Relaxed point defects in Ag2CdGeTeSe3 (Cm)

Each is one defect in a periodic cell, named by the atoms that it adds and removes. Nearby atoms may have rearranged, and its site needn't be the most stable one. Unless it was free, the lattice is the bulk crystal's, which may come from another functional.

Ge in place of one Te atom (Ag12Cd6Ge7Se18Te5, charge -2), relaxed in r2SCAN+rVV10:
48
Lattice="8.4281 -4.179 -6.0767 4.3646 -8.3579 6.1263 -4.3646 -8.3579 -6.1263" pbc="T T T"
Ge 2.05 -12.572 -9.007
Cd 5.788 -12.624 -8.938
Se 4.201 -8.27 -7.896
Ge 3.762 -12.482 -7.304
Ag 4.226 -14.794 -6.579
Ag 4.337 -10.299 -6.293
Ag 0.043 -10.669 -6.052
Ag 4.259 -6.357 -6.084
Ag 8.5 -6.088 -5.936
Se 2.292 -14.826 -4.746
Se 6.23 -14.463 -4.658
Se 2.192 -10.191 -4.678
Se -2.147 -10.626 -4.571
Se 6.342 -10.641 -4.596
Se 2.048 -6.452 -4.608
Se 6.434 -19.06 -4.499
Se -2.171 -6.143 -4.534
Se 6.305 -6.08 -4.5
Cd 2.069 -12.53 -3.373
Cd 6.252 -16.735 -3.189
Ge 10.489 -16.721 -3.158
Ge 6.24 -12.58 -3.184
Cd 1.986 -4.189 -3.166
Ge 1.917 -8.36 -3.147
Cd 6.28 -8.366 -3.148
Se 4.294 -12.556 -1.806
Se 8.633 -8.604 -1.79
Se -0.047 -8.34 -1.813
Se 4.255 -4.134 -1.8
Te -0.178 -12.545 -1.627
Te 3.961 -16.759 -1.521
Te 8.239 -12.47 -1.506
Te 3.966 -8.262 -1.518
Te -0.309 -4.133 -1.53
Ag 4.315 -10.584 -0.099
Ag 0.14 -14.763 0.007
Ag 4.311 -14.464 0
Ag 0.02 -10.255 -0.019
Ag 0.104 -6.443 -0.017
Ag 4.513 -5.965 0.041
Ag 8.655 -10.297 0.304
Se 2.254 -6.126 1.436
Se 2.158 -10.633 1.462
Se 6.347 -10.262 1.518
Cd 2.12 -8.376 2.944
Ge 2.121 -4.23 2.898
Ge 6.29 -8.31 2.952
Se 4.366 -8.382 4.405

Ge in place of one Te atom (Ag12Cd6Ge7Se18Te5, charge -1, atomic moments summing to 0.6 μB), relaxed in r2SCAN+rVV10:
48
Lattice="8.4281 -4.179 -6.0767 4.3646 -8.3579 6.1263 -4.3646 -8.3579 -6.1263" pbc="T T T"
Ge 2.032 -12.549 -9.104
Cd 5.879 -12.525 -9.116
Se 4.191 -8.426 -7.874
Ge 3.866 -12.554 -7.48
Ag 4.274 -14.691 -6.163
Ag 4.307 -10.414 -6.196
Ag 0.027 -10.706 -6.095
Ag 4.283 -6.493 -6.113
Se 2.138 -10.25 -4.654
Se 6.335 -19.029 -4.552
Se 2.114 -14.819 -4.628
Se 6.36 -14.445 -4.588
Se -2.135 -10.621 -4.596
Se 6.371 -10.635 -4.583
Se 2.09 -6.464 -4.628
Se -2.16 -6.099 -4.627
Se 6.335 -6.055 -4.568
Cd 6.242 -16.753 -3.173
Ge 10.496 -16.743 -3.152
Cd 2.008 -12.52 -3.231
Ge 1.939 -8.363 -3.174
Cd 6.259 -8.323 -3.179
Cd 2.009 -4.186 -3.187
Ge 6.245 -12.54 -3.143
Ge 10.505 -8.348 -3.145
Se -0.028 -8.348 -1.859
Se 4.297 -12.544 -1.782
Se 4.284 -4.172 -1.817
Se 8.566 -8.303 -1.74
Te -0.263 -12.545 -1.552
Te 3.956 -16.753 -1.511
Te 8.249 -12.531 -1.474
Te 3.962 -8.316 -1.526
Te -0.288 -4.156 -1.545
Ag 0.102 -10.225 -0.057
Ag 0.075 -14.797 0.042
Ag 4.368 -14.469 -0.011
Ag 4.328 -10.602 -0.026
Ag 8.639 -10.225 0.04
Ag 0.112 -6.472 -0.045
Ag 4.391 -6.014 0.013
Ag 0.114 -1.916 0.075
Se 2.159 -10.634 1.504
Se 6.419 -10.254 1.498
Se 2.181 -6.092 1.499
Cd 2.116 -8.36 2.955
Ge 6.309 -8.362 2.964
Se 4.393 -8.368 4.379

Ge in place of one Ag atom (Ag11Cd6Ge7Se18Te6, charge +3), loosely relaxed in r2SCAN+rVV10:
48
Lattice="8.4281 -4.179 -6.0767 4.3646 -8.3579 6.1263 -4.3646 -8.3579 -6.1263" pbc="T T T"
Se 4.166 -8.378 -7.864
Te 3.906 -12.468 -7.651
Ag 4.243 -14.717 -6.077
Ag 0.068 -10.815 -6.146
Ag 4.29 -10.232 -6.005
Ag 4.127 -6.506 -6.034
Se 6.407 -19.014 -4.737
Se 6.333 -6.16 -4.698
Se 2.061 -14.76 -4.586
Se 6.345 -14.383 -4.611
Se -2.089 -10.778 -4.632
Se 6.396 -10.641 -4.574
Se 2.072 -10.283 -4.604
Se 1.94 -6.496 -4.616
Cd 6.308 -16.62 -3.2
Cd -2.281 -8.503 -3.224
Ge 1.923 -8.387 -3.154
Cd 6.192 -8.389 -3.161
Ge 6.334 -4.327 -3.205
Cd 1.988 -4.199 -3.239
Ge 2.082 -16.635 -3.134
Ge 10.439 -16.634 -3.099
Cd 2.126 -12.509 -3.15
Ge 6.235 -12.514 -3.11
Ge 10.394 -8.481 -3.148
Cd 10.453 -12.511 -3.043
Se 4.353 -4.183 -1.948
Se -0.025 -8.456 -1.797
Se 8.513 -8.263 -1.755
Se 4.329 -12.501 -1.689
Te -0.295 -4.258 -1.573
Te 4.073 -16.846 -1.51
Te -0.268 -12.458 -1.467
Te 3.923 -8.288 -1.504
Te 8.204 -12.552 -1.406
Ge -0.015 -14.643 -0.066
Ag 4.276 -14.546 -0.089
Ag 4.466 -10.523 -0.013
Ag 8.581 -10.189 -0.04
Ag 0.118 -6.542 -0.024
Ag 4.385 -5.976 -0.038
Ag 0.156 -2.022 0.044
Ag 0.207 -10.17 0.17
Se 2.015 -14.461 1.346
Se 2.221 -6.169 1.495
Se 2.319 -10.57 1.558
Se 6.469 -10.192 1.571
Se 4.456 -8.273 4.565

Ge in place of one Ag atom (Ag11Cd6Ge7Se18Te6, charge +1), relaxed in r2SCAN+rVV10:
48
Lattice="8.4281 -4.179 -6.0767 4.3646 -8.3579 6.1263 -4.3646 -8.3579 -6.1263" pbc="T T T"
Cd 6.179 -12.521 -9.21
Se 4.203 -8.326 -7.824
Te 3.858 -12.444 -7.62
Ag 0.01 -10.64 -6.172
Ag 4.274 -14.732 -6.147
Ge 8.445 -19.305 -5.958
Ag 4.229 -10.214 -5.993
Ag 4.215 -6.49 -5.952
Se 2.105 -14.812 -4.655
Se 6.393 -5.973 -4.651
Se 6.325 -14.381 -4.616
Se 6.372 -10.584 -4.585
Se 2.03 -10.314 -4.56
Se 1.992 -6.489 -4.579
Se -2.217 -6.002 -4.552
Se 6.275 -18.844 -4.537
Se -2.057 -10.661 -4.514
Ge 6.242 -12.487 -3.151
Cd 6.252 -8.273 -3.204
Cd 1.971 -4.166 -3.196
Cd 2.03 -12.601 -3.125
Ge 1.943 -8.398 -3.132
Ge 10.481 -8.44 -3.108
Ge 6.227 -4.127 -3.144
Ge 10.516 -16.621 -3.048
Cd 6.26 -16.53 -3.043
Se 4.321 -12.525 -1.758
Se 8.546 -8.306 -1.762
Se 4.284 -4.188 -1.808
Se 0.025 -8.457 -1.724
Te 3.901 -16.71 -1.516
Te 8.28 -12.641 -1.548
Te 3.983 -8.346 -1.524
Te -0.258 -4.094 -1.468
Te -0.266 -12.759 -1.408
Ag 8.72 -10.341 -0.189
Ag 0.052 -6.452 -0.09
Ag 4.293 -14.442 0.007
Ag 4.473 -10.603 0.001
Ag 0.085 -10.396 0.033
Ag 4.376 -6.073 0.004
Ag 0.25 -1.797 0.093
Se 2.238 -10.685 1.42
Se 6.59 -10.303 1.425
Se 2.158 -6.071 1.431
Cd 2.027 -8.384 2.761
Ge 6.352 -8.402 2.837
Se 4.363 -8.533 4.107

Ge in place of one Ag atom (Ag11Cd6Ge7Se18Te6, charge +2, atomic moments summing to 0.7 μB), loosely relaxed in r2SCAN+rVV10:
48
Lattice="8.4281 -4.179 -6.0767 4.3646 -8.3579 6.1263 -4.3646 -8.3579 -6.1263" pbc="T T T"
Se 4.191 -8.351 -7.852
Te 3.88 -12.461 -7.64
Ag 4.246 -14.716 -6.098
Ag 0.051 -10.76 -6.121
Ag 4.294 -10.224 -6.024
Ag 4.172 -6.491 -6.015
Se 6.354 -6.085 -4.671
Se 6.308 -18.955 -4.638
Se 2.078 -14.793 -4.605
Se 6.333 -14.399 -4.604
Se -2.107 -10.704 -4.606
Se 6.389 -10.627 -4.572
Se 2.084 -10.292 -4.597
Se 1.968 -6.494 -4.618
Se -2.251 -6.044 -4.639
Cd -2.27 -8.422 -3.189
Ge 1.937 -8.386 -3.158
Cd 6.218 -8.344 -3.177
Cd 1.985 -4.197 -3.228
Ge 6.278 -4.238 -3.18
Cd 6.289 -16.616 -3.135
Ge 10.492 -16.643 -3.068
Cd 2.074 -12.542 -3.147
Ge 6.235 -12.515 -3.126
Cd 10.466 -12.535 -3.138
Ge 10.435 -8.429 -3.136
Se 4.315 -4.185 -1.878
Se 0.002 -8.457 -1.78
Se 8.527 -8.267 -1.761
Se 4.32 -12.529 -1.723
Te 3.997 -16.815 -1.515
Te 8.231 -12.58 -1.461
Te -0.277 -12.509 -1.453
Te 3.946 -8.298 -1.516
Te -0.262 -4.232 -1.52
Ag 4.272 -14.531 -0.062
Ag 8.613 -10.231 -0.103
Ge 0.004 -14.789 -0.018
Ag 4.457 -10.555 -0.046
Ag 0.109 -6.544 -0.019
Ag 4.383 -6.007 -0.008
Ag 0.16 -1.964 0.032
Ag 0.175 -10.206 0.164
Se 2.308 -10.619 1.517
Se 6.498 -10.251 1.5
Se 2.204 -6.116 1.487
Ge 6.396 -8.35 2.93
Se 4.412 -8.407 4.343

Ge in place of one Cd atom (Ag12Cd5Ge7Se18Te6, charge +2), relaxed in r2SCAN+rVV10:
48
Lattice="8.4281 -4.179 -6.0767 4.3646 -8.3579 6.1263 -4.3646 -8.3579 -6.1263" pbc="T T T"
Se 4.19 -8.398 -7.821
Te 4.071 -12.583 -7.735
Ag -0.051 -10.574 -6.164
Ag 4.268 -14.811 -6.061
Ag 4.254 -10.359 -6.102
Ag 4.251 -6.425 -6.121
Ag 8.428 -10.638 -6.027
Se 6.401 -18.973 -4.623
Se 2.072 -14.808 -4.626
Se 6.335 -14.434 -4.562
Se 2.044 -10.304 -4.648
Se 2.071 -6.432 -4.641
Se 6.344 -6.113 -4.601
Se 6.289 -10.639 -4.52
Se -2.173 -10.443 -4.54
Se -2.191 -6.278 -4.527
Ge 1.935 -8.366 -3.271
Cd 2.015 -12.566 -3.151
Ge -2.165 -8.361 -3.164
Cd 2.079 -4.158 -3.163
Ge 6.266 -4.171 -3.236
Cd 6.281 -16.715 -3.15
Ge 6.21 -12.556 -3.093
Cd 6.175 -8.362 -3.098
Ge 10.5 -16.736 -3.024
Ge 10.466 -8.342 -3.04
Se -0.088 -8.345 -1.829
Se 4.408 -4.176 -1.756
Se 4.276 -12.511 -1.716
Se 8.511 -8.342 -1.723
Te 3.969 -16.682 -1.546
Te -0.276 -12.502 -1.495
Te 8.278 -12.525 -1.52
Te 3.812 -8.343 -1.478
Te -0.223 -4.188 -1.503
Ag 0.143 -14.835 -0.053
Ag 4.317 -14.442 0.023
Ag 4.377 -10.588 0.034
Ag 8.65 -10.27 0.033
Ag 0.067 -10.218 0.045
Ag 4.362 -6.085 0.015
Ag 0.112 -1.874 0.014
Se 2.181 -10.752 1.485
Se 6.471 -10.264 1.499
Se 2.157 -5.957 1.461
Ge 6.333 -8.363 2.937
Cd 2.096 -8.349 2.852
Se 4.378 -8.371 4.284

Ge in place of one Cd atom (Ag12Cd5Ge7Se18Te6, charge +1, atomic moments summing to 0.7 μB), relaxed in r2SCAN+rVV10:
48
Lattice="8.4281 -4.179 -6.0767 4.3646 -8.3579 6.1263 -4.3646 -8.3579 -6.1263" pbc="T T T"
Se 4.201 -8.363 -7.826
Te 4.072 -12.572 -7.728
Ag 4.275 -14.805 -6.072
Ag -0.071 -10.6 -6.139
Ag 8.42 -10.643 -6.055
Ag 4.247 -10.342 -6.109
Ag 4.255 -6.426 -6.085
Se 6.411 -18.985 -4.604
Se 2.077 -14.813 -4.616
Se 6.334 -14.433 -4.554
Se -2.183 -10.662 -4.553
Se 2.041 -10.286 -4.641
Se 2.059 -6.449 -4.626
Se 6.363 -6.1 -4.598
Se 6.293 -10.636 -4.533
Se -2.19 -6.065 -4.546
Ge -2.179 -8.364 -3.334
Cd 2 -12.552 -3.158
Ge 1.913 -8.369 -3.227
Cd 2.062 -4.171 -3.168
Ge 6.289 -4.179 -3.195
Cd 6.291 -16.722 -3.138
Ge 10.5 -16.643 -3.063
Ge 6.217 -12.544 -3.092
Cd 6.201 -8.352 -3.109
Ge 10.464 -8.442 -3.073
Se -0.101 -8.35 -1.844
Se 4.391 -4.177 -1.766
Se 4.275 -12.512 -1.729
Se 8.519 -8.362 -1.725
Te 3.977 -16.693 -1.528
Te -0.29 -12.525 -1.51
Te 8.255 -12.521 -1.482
Te 3.855 -8.337 -1.498
Te -0.237 -4.174 -1.52
Ag 0.166 -14.813 -0.033
Ag 4.31 -14.438 0.026
Ag 4.375 -10.59 0.031
Ag 0.048 -10.217 0.019
Ag 4.36 -6.072 0.023
Ag 0.138 -1.903 0.017
Ag 8.666 -10.26 0.058
Se 2.169 -10.631 1.482
Se 6.467 -10.263 1.511
Se 2.147 -6.088 1.465
Cd 2.097 -8.354 2.914
Ge 6.331 -8.363 2.957
Se 4.397 -8.367 4.332

Ag in place of one Cd atom (Ag25Cd11Ge12Se36Te12, charge -1), relaxed in r2SCAN+rVV10:
96
Lattice="-12.8931 0 -6.1594 -0.2008 8.3579 -12.2195 -0.2008 -8.3579 -12.2195" pbc="T T T"
Ag -11.241 -0.015 -27.691
Se -8.953 0.004 -26.298
Te -4.932 0.006 -25.98
Ag -13.098 -2.249 -24.517
Ag -8.82 -1.853 -24.505
Ag -8.821 1.865 -24.502
Ag -13.122 2.232 -24.503
Se -6.756 -2.281 -22.977
Se -11.002 -1.905 -22.996
Se -11.011 1.905 -23
Se -6.757 2.285 -22.973
Cd -11.091 -4.17 -21.553
Cd -6.828 0 -21.551
Cd -11.092 4.169 -21.556
Ge -11.137 0.001 -21.55
Ge -2.59 0.001 -21.452
Se -13.078 -0.002 -20.168
Se -8.805 -4.19 -20.134
Se -4.57 -0.007 -20.121
Se -8.807 4.191 -20.134
Te -4.851 -4.182 -19.882
Te -9.12 0.009 -19.913
Te -0.556 -0.001 -19.89
Te -4.851 4.195 -19.878
Ag -8.739 -2.264 -18.369
Ag -13 -1.911 -18.387
Ag -12.998 1.916 -18.396
Ag -4.473 1.911 -18.359
Ag -8.742 2.274 -18.362
Ag -12.97 -6.437 -18.349
Ag -8.754 -6.057 -18.307
Ag -4.47 -1.912 -18.344
Ag -8.756 6.091 -18.337
Ag -12.98 6.446 -18.349
Se -2.377 -2.283 -16.851
Se -10.915 -2.249 -16.873
Se -6.65 -1.907 -16.852
Se -6.651 1.908 -16.856
Se -10.916 2.246 -16.871
Se -10.909 6.084 -16.858
Se -6.637 -6.463 -16.846
Se -10.907 -6.092 -16.839
Se -2.388 2.283 -16.845
Se -6.645 6.467 -16.843
Ge -11.036 -4.189 -15.453
Ge -11.035 4.188 -15.459
Ge -6.788 -8.356 -15.362
Cd -6.744 -4.194 -15.417
Ge -2.516 -4.173 -15.382
Cd -10.995 -0.003 -15.439
Ge -6.779 0.002 -15.407
Cd -2.466 -0.003 -15.431
Cd -6.745 4.194 -15.419
Ge -2.517 4.176 -15.38
Se -12.962 -4.183 -14.041
Se -4.453 -4.19 -14
Se -8.708 -0.002 -14.016
Se -12.962 4.167 -14.049
Se -4.455 4.185 -13.999
Te -9.035 -4.183 -13.782
Te -0.494 -4.188 -13.752
Te -4.752 0.006 -13.777
Te -9.037 4.197 -13.786
Te -0.494 4.2 -13.752
Ag -12.891 -2.277 -12.277
Ag -8.648 1.93 -12.259
Ag -12.896 2.274 -12.27
Ag -4.36 -6.094 -12.21
Ag -4.37 -2.268 -12.237
Ag -8.648 -1.925 -12.249
Ag -4.369 2.273 -12.227
Ag -4.36 6.098 -12.22
Se -10.816 1.901 -10.754
Se -2.278 -6.464 -10.716
Se -6.551 -2.271 -10.747
Se -10.815 -1.898 -10.75
Se -2.28 -1.906 -10.727
Se -2.278 1.907 -10.729
Se -6.552 2.275 -10.746
Se -2.281 6.465 -10.715
Ge -6.672 -4.178 -9.294
Cd -2.345 -4.194 -9.293
Ge -10.934 0.003 -9.289
Cd -6.636 0.001 -9.307
Ge -2.408 0.001 -9.278
Ge -6.671 4.183 -9.298
Cd -2.346 4.194 -9.296
Se -12.867 0.001 -7.908
Se -4.343 -0.004 -7.896
Te -8.916 0.02 -7.65
Te -0.4 0.002 -7.635
Ag -4.271 -1.9 -6.1
Ag -4.268 1.906 -6.117
Se -2.172 -2.278 -4.615
Se -2.175 2.28 -4.615
Cd -2.247 -0.001 -3.18
